Relaxed structures: Fm-3m HfC(100) on Fm-3m ZrN(100)

1 cell of HfC(100) on 1 of ZrN(100), with [01-1] along [011]; the film is strained by −1.1% and −1.1% in the plane and +0.6% along its normal. The learned potential PET-MAD placed the film on the substrate, for up to three pairs of terminations. DFT then relaxed up to 6 Å on each side of the interface, with the rest of the substrate held and the rest of the film rigid, and the same atoms of each slab alone.

The interface (5 C, 5 Hf, 6 N and 6 Zr atoms), relaxed in r2SCAN+rVV10:
22
Lattice="3.2387 0 0 0 3.2387 0 0 0 38.4" pbc="T T F"
N 0.004 0.001 7.638
Zr 1.621 1.62 7.841
N 1.621 1.619 9.993
Zr 3.238 3.237 10.025
N 0 0 12.302
Zr 1.619 1.619 12.302
Zr 0 0 14.592
N 1.619 1.619 14.592
Zr 1.619 1.619 16.847
N 0 0 16.901
Zr 0 0 19.206
N 1.619 1.619 19.179
C 0 0 21.464
Hf 1.62 1.619 21.542
Hf 0 0 23.847
C 1.62 1.619 23.809
C 0 0 26.153
Hf 1.62 1.619 26.153
Hf 0.001 0.001 28.436
C 1.618 1.617 28.494
Hf 1.619 1.619 30.704
C 3.238 3.236 30.79

The strained slab of Fm-3m HfC(100) alone (5 C and 5 Hf atoms), relaxed in r2SCAN+rVV10:
10
Lattice="3.2387 0 0 0 3.2387 0 0 0 22.4" pbc="T T F"
Hf 1.622 1.619 6.625
C 0.002 3.237 6.557
C 1.622 1.619 8.866
Hf 0.003 3.238 8.886
C 0.003 0 11.201
Hf 1.622 1.619 11.201
Hf 0.003 0 13.483
C 1.62 1.617 13.541
Hf 1.622 1.619 15.752
C 0.002 3.236 15.838
